Relaxed structures from a DFT study of a C dangling bond (backed by three Si) near the interface of SiO2 on the polar faces of 4H-SiC

They can include metastable forms and reference structures, such as a clean host or a free molecule. Learned potentials proposed many of the starting structures, and made any amorphous part.

A reaction's end (C91ClH9O63Si120), relaxed in r2SCAN:
284
Lattice="11.0972 0 0 -0.4268 11.089 0 -0.8096 0.6209 25.9901" pbc="T T T"
C 4.059 4.668 0.49
C 3.159 7.658 0.584
C 7.954 1.082 0.739
C 4.94 1.66 0.658
C 0.967 5.335 0.727
C 6.169 6.9 0.693
C 8.288 9.08 0.693
C 2.309 10.596 0.745
C 10.847 0.159 0.764
C 1.881 2.419 0.759
C 9.994 3.105 0.791
C 7.032 3.93 0.785
C 9.181 6.095 0.807
C 5.297 9.85 0.787
C 0.179 8.327 0.947
Si 3.626 2.93 1.226
Si 2.751 5.886 1.152
Si 5.736 5.168 1.286
Si 7.862 7.363 1.338
Si 4.874 8.115 1.316
Si 7.028 10.362 1.272
Si 1.456 0.698 1.38
Si 6.594 2.213 1.359
Si 0.597 3.612 1.384
Si 8.728 4.357 1.418
Si 1.928 8.861 1.363
Si 9.961 9.571 1.418
Si 4.029 11.075 1.363
Si 9.625 1.411 1.495
Si -0.237 6.587 1.471
C 2.745 5.872 3.117
C 6.591 2.18 3.244
C 3.617 2.926 3.159
C 5.723 5.141 3.191
C 7.877 7.349 3.227
C 4.873 8.097 3.208
C 1.91 8.833 3.245
C 7.03 10.341 3.193
C 4.028 11.062 3.244
C 1.466 0.696 3.261
C 9.596 1.419 3.333
C 0.612 3.634 3.265
C 8.727 4.381 3.284
C -0.233 6.587 3.313
C 9.993 9.558 3.285
Si 5.305 3.416 3.843
Si 2.337 4.152 3.818
Si 4.443 6.368 3.82
Si 6.588 8.597 3.832
Si 6.165 0.456 3.863
Si 3.182 1.206 3.858
Si 0.206 1.921 3.924
Si 8.292 2.658 3.902
Si 10.437 4.86 3.91
Si 7.432 5.624 3.857
Si 1.495 7.094 3.855
Si 9.574 7.832 3.899
Si 3.611 9.333 3.873
Si 0.62 10.057 3.889
Si 8.717 10.786 3.912
C 5.309 3.402 5.745
C 2.339 4.146 5.733
C 7.437 5.619 5.75
C 4.449 6.364 5.727
C 6.587 8.586 5.735
C 6.165 0.438 5.756
C 3.181 1.194 5.762
C 0.196 1.916 5.799
C 8.292 2.651 5.78
C 10.438 4.866 5.784
C 1.49 7.093 5.751
C 9.58 7.828 5.778
C 3.607 9.324 5.766
C 0.62 10.05 5.781
C 8.718 10.778 5.788
Si 1.479 0.689 6.41
Si 9.575 1.416 6.396
Si 6.58 2.158 6.383
Si 3.609 2.913 6.389
Si 0.637 3.646 6.389
Si 8.721 4.38 6.382
Si 5.725 5.132 6.365
Si 2.76 5.863 6.385
Si -0.22 6.597 6.38
Si 7.86 7.348 6.37
Si 4.883 8.085 6.375
Si 1.906 8.817 6.395
Si 10.007 9.553 6.406
Si 7.01 10.297 6.401
Si 4.034 11.046 6.395
C 5.723 5.127 8.249
C 7.859 7.348 8.245
C 1.476 0.686 8.298
C 9.574 1.407 8.267
C 6.577 2.142 8.266
C 3.61 2.901 8.289
C 0.642 3.643 8.266
C 8.726 4.373 8.257
C 2.756 5.857 8.283
C -0.216 6.597 8.254
C 4.884 8.078 8.27
C 1.904 8.812 8.284
C 10.008 9.551 8.289
C 7.011 10.295 8.292
C 4.031 11.036 8.292
Si 6.988 3.872 8.847
Si 9.159 6.128 8.837
Si 7.871 0.932 8.924
Si 4.879 1.667 8.946
Si 1.907 2.415 8.932
Si 10.036 3.121 8.861
Si 4.031 4.623 8.924
Si 1.05 5.361 8.918
Si 6.161 6.845 8.897
Si 3.186 7.58 8.922
Si 0.195 8.316 8.91
Si 8.293 9.06 8.911
Si 5.305 9.798 8.929
Si 2.329 10.537 8.922
Si -0.667 11.281 8.918
C 10.047 3.103 10.722
C 6.981 3.857 10.698
C 9.159 6.127 10.685
C 7.875 0.93 10.835
C 1.905 2.418 10.837
C 4.035 4.618 10.832
C 1.049 5.352 10.827
C 6.163 6.838 10.793
C 3.191 7.576 10.828
C 0.19 8.305 10.8
C 8.293 9.053 10.805
C 5.307 9.792 10.833
C 2.324 10.533 10.809
C -0.671 11.283 10.809
C 4.877 1.659 10.874
Si 8.728 4.362 11.117
Si 1.469 0.683 11.419
Si 5.768 5.1 11.402
Si -0.26 6.569 11.408
Si 7.879 7.306 11.4
Si 1.894 8.807 11.428
Si 10.01 9.551 11.409
Si 9.583 1.432 11.467
Si 6.603 2.17 11.462
Si 3.598 2.908 11.508
Si 0.6 3.629 11.465
Si 2.762 5.852 11.465
Si 4.899 8.067 11.473
Si 7.019 10.285 11.451
Si 4.018 11.005 11.486
C 8.735 4.34 12.842
C 1.474 0.679 13.275
C 5.812 5.081 13.282
C -0.287 6.535 13.309
C 7.898 7.272 13.296
C 1.877 8.798 13.302
C 10.013 9.56 13.278
C 7.02 10.278 13.339
C 9.579 1.452 13.449
C 6.617 2.175 13.396
C 0.56 3.627 13.415
C 2.78 5.861 13.371
C 4.917 8.054 13.415
C 4.015 10.981 13.406
C 3.58 2.921 13.469
Si 7.633 5.44 13.816
Si 8.352 2.88 13.901
Si 10.192 4.795 13.867
Si 4.551 6.298 13.938
Si 1.417 7.076 13.909
Si 9.594 7.815 13.86
Si 0.615 10.046 13.893
Si 6.166 0.422 13.97
Si 3.16 1.147 13.972
Si 0.223 1.875 14.004
Si 5.345 3.411 13.972
Si 2.242 4.194 14.045
Si 6.66 8.525 13.977
Si 3.556 9.215 14.041
Si 8.726 10.774 13.954
C 8.716 4.409 15.168
H 1.252 7.154 15.355
O 9.539 7.938 15.491
O 0.667 10.208 15.538
O 6.053 0.395 15.583
O 2.954 1.024 15.604
O 5.511 3.613 15.604
O 4.789 6.155 15.568
O 6.985 8.551 15.611
O 8.729 10.504 15.587
O 0.429 1.659 15.664
O 1.98 4.465 15.659
O 3.336 8.928 15.657
Si 1.527 0.539 16.229
Si 8.483 8.989 16.153
H 8.697 4.448 16.254
Si 5.177 4.898 16.532
Si 6.217 0.694 17.146
H 10.383 1.722 17.079
Si 2.388 5.109 17.096
O 2.44 6.722 17.088
Si 3.078 8.216 17.108
O 7.433 1.739 17.316
O 3.866 4.54 17.406
O 4.872 1.385 17.738
O 6.258 5.257 17.672
O 8.751 8.899 17.72
O 4.531 8.146 17.802
O 1.21 11.475 17.826
O 10.001 1.468 17.93
O 6.089 10.352 17.86
O 2.065 9.065 18.039
O 1.482 4.552 18.313
Si 8.595 2.079 18.387
O 8.695 3.698 18.546
Si 5.583 9.023 18.645
O 8.921 6.395 18.706
Si 8.388 7.911 18.946
Si 1.458 10.279 18.918
Si 4.515 2.159 19.12
O 6.776 8.016 19.06
O 2.938 2.505 19.191
Si 5.842 4.995 19.26
O 5.426 3.442 19.394
Si 8.662 5.001 19.51
Si 1.846 3.614 19.599
O 0.044 9.968 19.621
H 4.797 5.897 19.733
O 8.16 1.335 19.76
O 4.87 9.527 19.991
O 0.457 2.957 20.108
O 2.497 10.598 20.139
O 7.183 5.165 20.151
O 4.925 1.13 20.289
O 9.077 8.476 20.28
O 9.733 4.78 20.692
Si 4.037 10.723 20.662
Si -0.988 9.597 20.809
O 2.462 4.475 20.852
Si 8.655 1.046 21.268
Si -0.548 3.502 21.273
O 9.23 10.857 21.32
H 1.624 0.931 21.566
O 1.058 6.511 21.628
O 9.525 2.345 21.715
O -0.143 8.922 22.025
H 1.165 1.058 22.133
Si 1.665 5.085 22.128
O 7.315 0.834 22.177
O 4.46 10.637 22.222
O 0.417 4.073 22.463
Si 0.318 7.513 22.661
Si 5.575 11.491 23.048
O 10.065 6.736 23.176
O 2.54 5.329 23.464
O 5.211 1.585 23.777
O 1.467 7.751 23.787
O 8.812 4.488 24.047
O 9.772 2.17 24.347
O 4.288 3.747 24.306
O 5.024 6.104 24.267
O 6.751 8.294 24.294
O 4.041 8.393 24.302
O 2.259 10.141 24.278
O 6.054 10.644 24.328
O 8.563 10.658 24.264
O -0.016 11.466 24.298
O 2.661 1.644 24.388
Si 9.591 5.878 24.457
Si 3.697 5.19 24.591
Si 2.484 8.602 24.699
Si 4.127 2.235 24.758
Si 5.36 7.595 24.814
Si 7.307 9.768 24.826
Si 10.035 0.669 24.879
Si 1.476 11.393 24.885
Si 8.755 3.202 25.05
Cl -0.695 8.81 25.154
O 7.42 2.191 25.329
O -0.1 5.676 25.295
O 8.457 6.633 25.348
H 0.982 3.048 25.654
H 6.263 4.535 25.681
H 4.456 10.484 25.686

A reaction's end (C91ClH9O63Si120), relaxed in r2SCAN:
284
Lattice="11.0972 0 0 -0.4268 11.089 0 -0.8096 0.6209 25.9901" pbc="T T T"
C 4.054 4.626 0.515
C 4.927 1.626 0.648
C 3.162 7.62 0.637
C 7.952 1.036 0.737
C 0.963 5.296 0.729
C 6.153 6.857 0.719
C 8.27 9.021 0.706
C 10.843 0.108 0.762
C 1.879 2.377 0.759
C 10.004 3.046 0.783
C 7.026 3.885 0.781
C 9.175 6.062 0.822
C 0.176 8.284 0.803
C 5.296 9.81 0.785
C 2.31 10.556 0.758
Si 3.619 2.89 1.237
Si 2.745 5.845 1.175
Si 5.731 5.122 1.303
Si 4.871 8.081 1.341
Si 1.887 8.816 1.347
Si 7.026 10.316 1.272
Si 1.451 0.657 1.379
Si 6.589 2.17 1.351
Si 0.597 3.574 1.382
Si 8.73 4.312 1.394
Si -0.232 6.581 1.438
Si 7.849 7.317 1.363
Si 9.977 9.496 1.378
Si 4.027 11.037 1.363
Si 9.625 1.36 1.494
C 2.744 5.839 3.128
C 6.588 2.147 3.237
C 3.614 2.893 3.165
C 5.723 5.106 3.201
C 7.871 7.316 3.242
C 4.872 8.068 3.222
C 1.899 8.802 3.234
C 7.028 10.308 3.193
C 4.029 11.031 3.242
C 1.462 0.664 3.26
C 9.596 1.384 3.329
C 0.613 3.605 3.262
C 8.73 4.352 3.265
C -0.227 6.568 3.291
C 9.995 9.518 3.26
Si 5.304 3.382 3.846
Si 2.335 4.121 3.822
Si 4.443 6.337 3.827
Si 6.586 8.568 3.841
Si 6.165 0.425 3.862
Si 3.179 1.174 3.858
Si 0.204 1.892 3.92
Si 8.293 2.628 3.892
Si 10.44 4.84 3.893
Si 7.433 5.59 3.859
Si 1.491 7.068 3.853
Si 9.578 7.801 3.892
Si 3.6 9.303 3.868
Si 0.613 10.023 3.882
Si 8.721 10.747 3.899
C 5.309 3.377 5.746
C 2.339 4.123 5.735
C 7.438 5.593 5.75
C 4.449 6.34 5.731
C 1.489 7.071 5.749
C 6.586 8.563 5.74
C 6.166 0.414 5.755
C 3.179 1.17 5.761
C 0.197 1.895 5.795
C 8.293 2.629 5.772
C 10.439 4.847 5.772
C 9.581 7.805 5.774
C 3.603 9.301 5.762
C 0.617 10.027 5.777
C 8.72 10.752 5.78
Si 1.477 0.667 6.406
Si 9.575 1.393 6.39
Si 6.582 2.135 6.381
Si 3.608 2.89 6.389
Si 0.636 3.626 6.384
Si 8.725 4.359 6.376
Si 5.725 5.109 6.364
Si 2.758 5.842 6.385
Si -0.22 6.576 6.376
Si 7.861 7.325 6.368
Si 4.88 8.065 6.375
Si 1.903 8.796 6.393
Si 10.007 9.53 6.403
Si 7.011 10.276 6.399
Si 4.033 11.024 6.393
C 5.724 5.112 8.247
C 7.86 7.333 8.243
C 1.476 0.671 8.296
C 9.575 1.392 8.262
C 6.579 2.127 8.263
C 3.61 2.886 8.288
C 0.642 3.629 8.263
C 8.729 4.358 8.253
C 2.756 5.842 8.284
C -0.215 6.582 8.252
C 4.884 8.065 8.27
C 1.904 8.797 8.284
C 10.009 9.536 8.287
C 7.012 10.28 8.29
C 4.032 11.021 8.29
Si 6.991 3.859 8.842
Si 9.161 6.115 8.834
Si 7.873 0.918 8.921
Si 4.88 1.653 8.943
Si 1.907 2.402 8.93
Si 10.037 3.107 8.858
Si 4.031 4.609 8.922
Si 1.05 5.347 8.917
Si 6.162 6.832 8.894
Si 3.186 7.567 8.922
Si 0.196 8.302 8.909
Si 8.294 9.047 8.911
Si 5.307 9.785 8.927
Si 2.329 10.524 8.921
Si -0.666 11.267 8.915
C 10.05 3.097 10.719
C 6.985 3.852 10.692
C 9.161 6.122 10.683
C 7.878 0.924 10.831
C 1.905 2.411 10.836
C 4.036 4.612 10.829
C 1.05 5.345 10.827
C 6.165 6.833 10.79
C 3.191 7.57 10.829
C 0.192 8.298 10.8
C 8.294 9.048 10.806
C 5.308 9.787 10.831
C 2.324 10.526 10.81
C -0.669 11.277 10.807
C 4.878 1.653 10.87
Si 8.731 4.357 11.113
Si 1.471 0.678 11.421
Si 5.771 5.095 11.395
Si -0.258 6.563 11.409
Si 7.881 7.301 11.398
Si 1.896 8.802 11.431
Si 10.013 9.546 11.409
Si 9.586 1.428 11.463
Si 6.606 2.167 11.453
Si 3.599 2.903 11.505
Si 0.603 3.624 11.467
Si 2.763 5.846 11.463
Si 4.901 8.063 11.471
Si 7.018 10.282 11.451
Si 4.019 11.001 11.484
C 8.739 4.342 12.837
C 1.476 0.681 13.279
C 5.815 5.082 13.274
C -0.284 6.537 13.312
C 7.901 7.273 13.294
C 1.879 8.8 13.308
C 10.016 9.563 13.279
C 7.018 10.284 13.343
C 9.583 1.456 13.443
C 6.62 2.182 13.378
C 0.565 3.629 13.423
C 2.783 5.862 13.369
C 4.92 8.059 13.412
C 4.017 10.984 13.403
C 3.581 2.923 13.466
Si 7.635 5.441 13.81
Si 8.353 2.882 13.893
Si 10.194 4.796 13.867
Si 4.555 6.303 13.926
Si 1.421 7.076 13.913
Si 9.596 7.818 13.861
Si 0.618 10.049 13.902
Si 8.728 10.781 13.945
Si 6.163 0.439 13.965
Si 3.164 1.151 13.973
Si 0.225 1.877 14.008
Si 5.346 3.411 13.959
Si 6.664 8.528 13.976
Si 3.56 9.222 14.042
Si 2.248 4.199 14.054
C 8.715 4.409 15.162
H 1.264 7.149 15.36
O 9.542 7.952 15.49
O 0.676 10.219 15.549
O 6.016 0.501 15.575
O 2.962 1.038 15.608
O 5.505 3.612 15.592
O 4.804 6.171 15.553
O 6.996 8.556 15.608
O 8.732 10.525 15.579
O 0.431 1.665 15.671
O 2 4.489 15.672
O 3.35 8.957 15.664
Si 8.491 9.012 16.148
Si 1.537 0.553 16.238
H 8.693 4.45 16.248
Si 5.2 4.912 16.506
Si 6.251 0.736 17.14
H 10.389 1.73 17.106
Si 2.42 5.146 17.105
O 2.486 6.761 17.097
Si 3.097 8.265 17.127
O 7.433 1.822 17.309
O 3.9 4.571 17.403
O 6.321 5.276 17.605
O 8.793 8.95 17.71
O 6.233 10.364 17.721
O 4.544 8.238 17.834
O 1.231 11.512 17.84
O 4.909 1.312 17.866
O 9.993 1.497 17.958
O 2.068 9.102 18.055
O 1.511 4.62 18.336
Si 8.595 2.148 18.388
O 8.744 3.765 18.532
Si 5.654 9.12 18.592
O 8.971 6.472 18.7
Si 8.416 7.979 18.942
Si 1.49 10.325 18.943
O 6.803 8.074 19.041
Si 4.557 2.215 19.176
O 2.999 2.638 19.228
Si 5.912 5.013 19.192
O 5.554 3.448 19.327
Si 8.712 5.073 19.49
Si 1.882 3.717 19.646
H 4.81 5.859 19.6
O 0.084 10.031 19.673
O 8.132 1.433 19.77
O 5.024 9.827 19.878
O 7.225 5.235 20.113
O 0.522 3.003 20.171
O 2.547 10.645 20.152
O 9.079 8.567 20.28
O 4.864 1.299 20.466
O 9.792 4.863 20.665
Si 4.08 10.833 20.674
Si -0.993 9.686 20.826
O 2.432 4.633 20.895
Si 8.657 1.148 21.269
Si -0.518 3.586 21.287
O 9.241 10.968 21.307
Cl 4.178 7.361 21.389
O 9.52 2.454 21.709
O 1.012 6.662 21.769
O -0.219 9.025 22.089
O 7.343 0.916 22.211
Si 1.642 5.225 22.19
O 4.538 10.607 22.222
H 4.184 8.302 22.269
O 0.406 4.181 22.499
Si 0.188 7.628 22.767
Si 5.621 11.502 23.069
O 9.946 6.812 23.221
O 2.492 5.466 23.549
O 5.194 1.537 23.822
O 1.155 7.9 24.048
O 8.819 4.461 24.102
O 4.14 3.697 24.238
O 9.745 2.029 24.315
O 5.052 6 24.332
O 3.948 8.228 24.316
O 6.671 8.239 24.29
O 2.367 10.116 24.333
O 8.706 10.368 24.338
O 6.16 10.645 24.315
O -0.01 11.247 24.331
O 2.611 1.591 24.372
Si 9.575 5.878 24.479
Si 3.666 5.161 24.622
Si 4.073 2.197 24.752
Si 2.429 8.566 24.787
Si 7.315 9.662 24.845
Si 5.321 7.51 24.851
Si 1.488 11.325 24.906
Si 9.622 11.626 24.888
Si 8.783 3.122 25.046
O 7.427 2.143 25.327
O -0.107 5.663 25.289
O 8.532 6.761 25.364
H 0.988 3.011 25.654
H 6.245 4.494 25.677
H -0.653 8.859 25.698
H 4.454 10.441 25.683

A reaction's end (C91ClH9O63Si120), relaxed in r2SCAN:
284
Lattice="11.0972 0 0 -0.4268 11.089 0 -0.8096 0.6209 25.9901" pbc="T T T"
C 4.074 4.666 0.494
C 3.175 7.657 0.587
C 7.969 1.081 0.741
C 4.955 1.657 0.655
C 0.983 5.334 0.729
C 6.184 6.899 0.7
C 8.305 9.081 0.698
C 2.324 10.594 0.739
C 10.866 0.157 0.761
C 1.897 2.417 0.76
C 10.009 3.103 0.793
C 7.047 3.928 0.789
C 9.197 6.093 0.81
C 5.313 9.848 0.789
C 0.194 8.325 0.949
Si 3.642 2.927 1.227
Si 2.766 5.884 1.155
Si 5.752 5.167 1.29
Si 7.877 7.362 1.341
Si 4.889 8.113 1.319
Si 7.043 10.361 1.275
Si 1.472 0.697 1.38
Si 6.608 2.211 1.36
Si 0.612 3.611 1.386
Si 8.743 4.356 1.42
Si 1.943 8.86 1.364
Si 9.977 9.571 1.42
Si 4.043 11.073 1.362
Si 9.642 1.409 1.494
Si -0.221 6.585 1.474
C 2.761 5.87 3.12
C 6.605 2.178 3.245
C 3.632 2.924 3.161
C 5.738 5.14 3.195
C 7.892 7.348 3.23
C 4.887 8.096 3.211
C 1.925 8.832 3.247
C 7.045 10.34 3.196
C 4.042 11.06 3.244
C 1.481 0.694 3.262
C 9.611 1.417 3.333
C 0.627 3.633 3.267
C 8.742 4.379 3.286
C -0.218 6.586 3.315
C 10.008 9.557 3.287
Si 5.32 3.414 3.846
Si 2.352 4.15 3.82
Si 4.458 6.366 3.823
Si 6.603 8.595 3.835
Si 6.179 0.454 3.865
Si 3.196 1.204 3.86
Si 0.221 1.919 3.925
Si 8.306 2.656 3.903
Si 10.452 4.859 3.913
Si 7.447 5.622 3.86
Si 1.51 7.093 3.857
Si 9.589 7.83 3.901
Si 3.625 9.331 3.876
Si 0.635 10.055 3.891
Si 8.732 10.784 3.914
C 5.323 3.401 5.748
C 2.353 4.144 5.736
C 4.464 6.362 5.731
C 6.601 8.584 5.738
C 6.179 0.436 5.759
C 3.195 1.192 5.764
C 0.211 1.915 5.801
C 8.307 2.649 5.782
C 10.453 4.865 5.786
C 7.452 5.617 5.753
C 1.504 7.091 5.753
C 9.595 7.827 5.781
C 3.621 9.322 5.768
C 0.635 10.049 5.783
C 8.733 10.777 5.791
Si 1.493 0.687 6.412
Si 9.589 1.415 6.399
Si 6.595 2.156 6.386
Si 3.624 2.912 6.392
Si 0.652 3.645 6.391
Si 8.736 4.378 6.384
Si 5.739 5.13 6.368
Si 2.774 5.861 6.388
Si -0.205 6.596 6.382
Si 7.874 7.346 6.372
Si 4.897 8.084 6.378
Si 1.92 8.815 6.398
Si 10.021 9.551 6.409
Si 7.024 10.296 6.404
Si 4.048 11.045 6.398
C 7.873 7.346 8.248
C 1.49 0.684 8.301
C 9.588 1.406 8.27
C 6.591 2.14 8.269
C 3.624 2.899 8.292
C 0.656 3.641 8.269
C 8.741 4.371 8.26
C 5.737 5.125 8.252
C 2.77 5.855 8.287
C -0.202 6.596 8.258
C 4.898 8.077 8.273
C 1.918 8.81 8.288
C 10.023 9.55 8.292
C 7.025 10.293 8.295
C 4.045 11.035 8.295
Si 9.173 6.127 8.84
Si 7.885 0.93 8.927
Si 4.893 1.665 8.949
Si 1.921 2.414 8.935
Si 10.05 3.12 8.864
Si 7.003 3.871 8.85
Si 4.045 4.621 8.928
Si 1.064 5.359 8.921
Si 6.175 6.843 8.9
Si 3.2 7.578 8.926
Si 0.209 8.314 8.913
Si 8.307 9.059 8.914
Si 5.319 9.796 8.932
Si 2.342 10.535 8.925
Si -0.653 11.279 8.921
C 10.061 3.102 10.725
C 6.995 3.855 10.701
C 9.172 6.125 10.689
C 7.889 0.929 10.838
C 1.918 2.416 10.841
C 4.048 4.616 10.835
C 1.062 5.35 10.831
C 6.177 6.836 10.797
C 3.204 7.574 10.832
C 0.204 8.303 10.803
C 8.307 9.051 10.808
C 5.32 9.79 10.836
C 2.337 10.531 10.813
C -0.658 11.281 10.813
C 4.89 1.657 10.878
Si 8.742 4.36 11.121
Si 1.483 0.681 11.423
Si 5.781 5.098 11.406
Si -0.247 6.567 11.412
Si 7.892 7.305 11.404
Si 1.908 8.805 11.432
Si 10.023 9.549 11.412
Si 9.597 1.431 11.47
Si 6.616 2.169 11.466
Si 3.611 2.907 11.512
Si 0.614 3.628 11.47
Si 2.775 5.85 11.469
Si 4.912 8.065 11.477
Si 7.032 10.283 11.454
Si 4.031 11.003 11.49
C 8.748 4.338 12.845
C 1.487 0.677 13.279
C 5.825 5.08 13.287
C -0.274 6.534 13.313
C 7.911 7.27 13.299
C 1.889 8.796 13.306
C 10.026 9.558 13.282
C 7.034 10.276 13.342
C 6.629 2.173 13.4
C 0.573 3.625 13.421
C 2.792 5.859 13.375
C 4.93 8.053 13.42
C 4.028 10.979 13.41
C 9.593 1.45 13.453
C 3.592 2.92 13.473
Si 7.646 5.438 13.819
Si 8.365 2.878 13.904
Si 10.205 4.793 13.871
Si 4.563 6.296 13.941
Si 1.43 7.073 13.913
Si 9.607 7.813 13.864
Si 0.628 10.044 13.898
Si 6.179 0.42 13.972
Si 3.173 1.145 13.977
Si 0.236 1.873 14.009
Si 5.357 3.409 13.977
Si 6.673 8.523 13.98
Si 3.567 9.213 14.047
Si 8.739 10.772 13.957
Si 2.256 4.192 14.053
C 8.729 4.407 15.171
H 1.267 7.15 15.359
O 9.552 7.936 15.495
O 0.681 10.206 15.544
O 6.069 0.388 15.585
O 2.968 1.022 15.609
O 5.517 3.612 15.609
O 4.797 6.154 15.572
O 6.998 8.548 15.614
O 8.742 10.502 15.591
O 0.443 1.657 15.669
O 1.995 4.465 15.668
O 3.341 8.923 15.663
Si 1.541 0.537 16.235
Si 8.495 8.987 16.157
H 8.709 4.447 16.257
Si 5.189 4.9 16.536
Si 6.238 0.685 17.147
H 10.405 1.722 17.084
Si 2.397 5.107 17.11
O 2.439 6.722 17.107
Si 3.09 8.213 17.117
O 7.454 1.729 17.315
O 3.88 4.549 17.418
O 4.893 1.373 17.741
O 6.279 5.256 17.668
O 8.762 8.897 17.724
O 4.552 8.13 17.792
O 1.224 11.476 17.833
O 10.023 1.469 17.936
O 6.109 10.343 17.86
O 2.103 9.078 18.063
O 1.495 4.537 18.326
Si 8.614 2.077 18.387
O 8.712 3.697 18.536
Si 5.59 9.017 18.641
O 8.938 6.397 18.709
Si 1.473 10.288 18.934
Si 8.397 7.91 18.95
Si 4.545 2.153 19.121
O 6.786 8.016 19.066
O 2.972 2.507 19.192
Si 5.87 4.986 19.257
O 5.468 3.429 19.384
Si 8.689 4.996 19.505
Si 1.873 3.602 19.613
O 0.053 9.96 19.619
H 4.817 5.875 19.73
O 8.18 1.338 19.763
O 4.846 9.528 19.968
O 0.504 2.915 20.145
O 7.211 5.159 20.151
O 2.486 10.626 20.173
O 4.947 1.127 20.295
O 9.082 8.476 20.287
O 9.775 4.766 20.672
Si 4.039 10.727 20.666
Si -0.976 9.594 20.81
O 2.484 4.475 20.859
Si 8.673 1.048 21.271
Si -0.52 3.492 21.282
O 9.255 10.862 21.321
O 1.076 6.512 21.631
O 9.538 2.348 21.722
H 5.505 7.709 21.696
H 5.893 7.094 21.842
O -0.13 8.919 22.026
Si 1.685 5.088 22.134
O 7.334 0.83 22.178
O 4.484 10.624 22.22
O 0.436 4.077 22.472
Si 0.333 7.512 22.663
Si 5.594 11.486 23.047
O 10.08 6.733 23.177
O 2.561 5.336 23.469
O 5.227 1.582 23.771
O 1.48 7.752 23.79
O 8.826 4.487 24.049
O 9.788 2.171 24.349
O 4.301 3.743 24.304
O 5.048 6.095 24.287
O 6.772 8.293 24.311
O 4.057 8.384 24.304
O 2.278 10.137 24.277
O 6.071 10.641 24.329
O 8.579 10.658 24.264
O 0.002 11.469 24.277
O 2.678 1.639 24.373
Si 9.609 5.876 24.46
Si 3.715 5.188 24.598
Si 2.5 8.599 24.701
Si 4.142 2.23 24.753
Si 5.378 7.592 24.82
Si 7.325 9.769 24.832
Si 10.056 0.668 24.873
Si 1.49 11.392 24.876
Si 8.77 3.201 25.052
Cl -0.68 8.814 25.155
O 7.434 2.19 25.33
O -0.082 5.675 25.297
O 8.477 6.631 25.352
H 0.998 3.047 25.655
H 6.278 4.534 25.684
H 4.473 10.48 25.687
